Relaxed surfaces of Co15Ge4Si26 (C2/m)

Miller indices refer to the conventional cell with roughly a = 6.5 Å, b = 11.3 Å, c = 15.7 Å, beta = 98.0°. A slab's termination, or an adsorbate's site, needn't be the most stable one. Unless it was free, the lattice is the bulk crystal's, which may come from another functional.

A (001) slab (Co15Ge4Si26), relaxed in r2SCAN:
45
Lattice="6.5447 0 0 3.2723 5.6672 0 0 0 27.9161" pbc="T T F"
Ge 5.457 1.889 6.988
Ge 2.185 3.778 6.988
Si 2.184 0 7.223
Co 4.35 0 7.829
Co 1.102 1.875 7.83
Co 4.374 3.792 7.83
Si 0.003 0 8.618
Si 3.275 1.889 8.618
Si 6.547 3.778 8.618
Si 4.365 0 10.115
Si 1.094 1.889 10.116
Si 4.366 3.779 10.116
Co 0.001 0 10.91
Co 3.276 1.891 10.91
Co 6.548 3.776 10.91
Si 2.184 0 11.652
Si 5.457 1.889 11.654
Si 2.184 3.778 11.654
Si 0.003 0 13.209
Si 3.275 1.889 13.209
Si 6.547 3.778 13.209
Co 2.184 0 13.958
Co 5.457 1.889 13.958
Co 2.184 3.778 13.958
Si 4.366 0 14.707
Si 1.094 1.889 14.707
Si 4.366 3.778 14.707
Si 2.184 0 16.264
Si 5.457 1.889 16.262
Si 2.184 3.778 16.262
Co 4.368 0 17.006
Co 1.093 1.891 17.006
Co 4.365 3.776 17.006
Si 0.003 0 17.801
Si 3.275 1.889 17.801
Si 6.547 3.779 17.801
Si 4.366 0 19.298
Si 1.094 1.889 19.298
Si 4.366 3.778 19.298
Co 0.019 0 20.087
Co 3.267 1.875 20.086
Co 6.539 3.792 20.086
Si 2.184 0 20.694
Ge 5.456 1.889 20.928
Ge 2.184 3.778 20.928
